Relaxed structures from a DFT study of a 3-layer stack of WSi2N4 in AbBcBbA CaAbAaC AbBcBbA stacking; sites lettered from the bottom, anions in capitals

They can include metastable forms, forms that only their symmetry keeps from distorting, and reference structures, such as a clean host or a free molecule. Many lattices were held, and may come from another functional.

A free-standing sheet (12 N, 6 Si and 3 W atoms), relaxed in r2SCAN+rVV10:
21
Lattice="2.5073 -1.4476 0 2.5073 1.4476 0 0 0 42" pbc="T T F"
N 0 0 7.569
Si 1.672 0 8.061
N 1.672 0 9.795
W 3.343 0 11.051
N 1.672 0 12.306
Si 1.672 0 14.039
N 0 0 14.529
N 3.343 0 17.522
Si 0 0 18.011
N 0 0 19.745
W 1.672 0 21
N 0 0 22.255
Si 0 0 23.989
N 3.343 0 24.478
N 0 0 27.471
Si 1.672 0 27.961
N 1.672 0 29.694
W 3.343 0 30.949
N 1.672 0 32.205
Si 1.672 0 33.939
N 0 0 34.431

A free-standing sheet (4 N, 2 Si and 1 W atoms), relaxed in r2SCAN+rVV10:
7
Lattice="2.5073 -1.4476 0 2.5073 1.4476 0 0 0 42" pbc="T T F"
N 0 0 17.519
Si 1.672 0 18.01
N 1.672 0 19.744
W 3.343 0 21
N 1.672 0 22.256
Si 1.672 0 23.99
N 0 0 24.481

A free-standing sheet (12 N, 6 Si and 3 W atoms), relaxed in rev-vdW-DF2:
21
Lattice="2.5192 -1.4544 0 2.5192 1.4544 0 0 0 42" pbc="T T F"
N 0 0 7.511
Si 1.679 0 8.009
N 1.679 0 9.753
W 3.359 0 11.009
N 1.679 0 12.265
Si 1.679 0 14.009
N 0 0 14.507
N 3.359 0 17.504
Si 0 0 18
N 0 0 19.744
W 1.679 0 21
N 0 0 22.256
Si 0 0 24
N 3.359 0 24.496
N 0 0 27.493
Si 1.679 0 27.991
N 1.679 0 29.735
W 3.359 0 30.991
N 1.679 0 32.247
Si 1.679 0 33.991
N 0 0 34.489

A free-standing sheet (4 N, 2 Si and 1 W atoms), relaxed in rev-vdW-DF2:
7
Lattice="2.5192 -1.4544 0 2.5192 1.4544 0 0 0 42" pbc="T T F"
N 0 0 17.502
Si 1.679 0 18
N 1.679 0 19.744
W 3.359 0 21
N 1.679 0 22.256
Si 1.679 0 24
N 0 0 24.498

A free-standing sheet (4 N, 2 Si and 1 W atoms), relaxed in optB86b-vdW with the lattice free:
7
Lattice="2.5187 -1.4542 0 2.5187 1.4542 0 0 0 21" pbc="T T F"
N 0 0 6.998
Si 1.679 0 7.499
N 1.679 0 9.244
W 3.358 0 10.5
N 1.679 0 11.756
Si 1.679 0 13.501
N 0 0 14.002

A free-standing sheet (12 N, 6 Si and 3 W atoms), relaxed in optB86b-vdW:
21
Lattice="2.5187 -1.4542 0 2.5187 1.4542 0 0 0 42" pbc="T T F"
N 0 0 7.508
Si 1.679 0 8.009
N 1.679 0 9.754
W 3.358 0 11.01
N 1.679 0 12.266
Si 1.679 0 14.011
N 0 0 14.511
N 3.358 0 17.5
Si 0 0 17.999
N 0 0 19.744
W 1.679 0 21
N 0 0 22.256
Si 0 0 24.001
N 3.358 0 24.5
N 0 0 27.489
Si 1.679 0 27.989
N 1.679 0 29.734
W 3.358 0 30.99
N 1.679 0 32.246
Si 1.679 0 33.991
N 0 0 34.492

A free-standing sheet (4 N, 2 Si and 1 W atoms), relaxed in optB86b-vdW:
7
Lattice="2.5187 -1.4542 0 2.5187 1.4542 0 0 0 42" pbc="T T F"
N 0 0 17.498
Si 1.679 0 17.999
N 1.679 0 19.744
W 3.358 0 21
N 1.679 0 22.256
Si 1.679 0 24.001
N 0 0 24.502

A free-standing sheet (12 N, 6 Si and 3 W atoms), relaxed in LDA:
21
Lattice="2.4984 -1.4425 0 2.4984 1.4425 0 0 0 42" pbc="T T F"
N 0 0 7.608
Si 1.666 0 8.099
N 1.666 0 9.831
W 3.331 0 11.073
N 1.666 0 12.315
Si 1.666 0 14.047
N 0 0 14.537
N 3.331 0 17.537
Si 0 0 18.026
N 0 0 19.758
W 1.666 0 21
N 0 0 22.242
Si 0 0 23.974
N 3.331 0 24.463
N 0 0 27.463
Si 1.666 0 27.953
N 1.666 0 29.685
W 3.331 0 30.927
N 1.666 0 32.169
Si 1.666 0 33.901
N 0 0 34.392

A free-standing sheet (4 N, 2 Si and 1 W atoms), relaxed in LDA:
7
Lattice="2.4984 -1.4425 0 2.4984 1.4425 0 0 0 42" pbc="T T F"
N 0 0 17.535
Si 1.666 0 18.026
N 1.666 0 19.758
W 3.331 0 21
N 1.666 0 22.242
Si 1.666 0 23.974
N 0 0 24.465
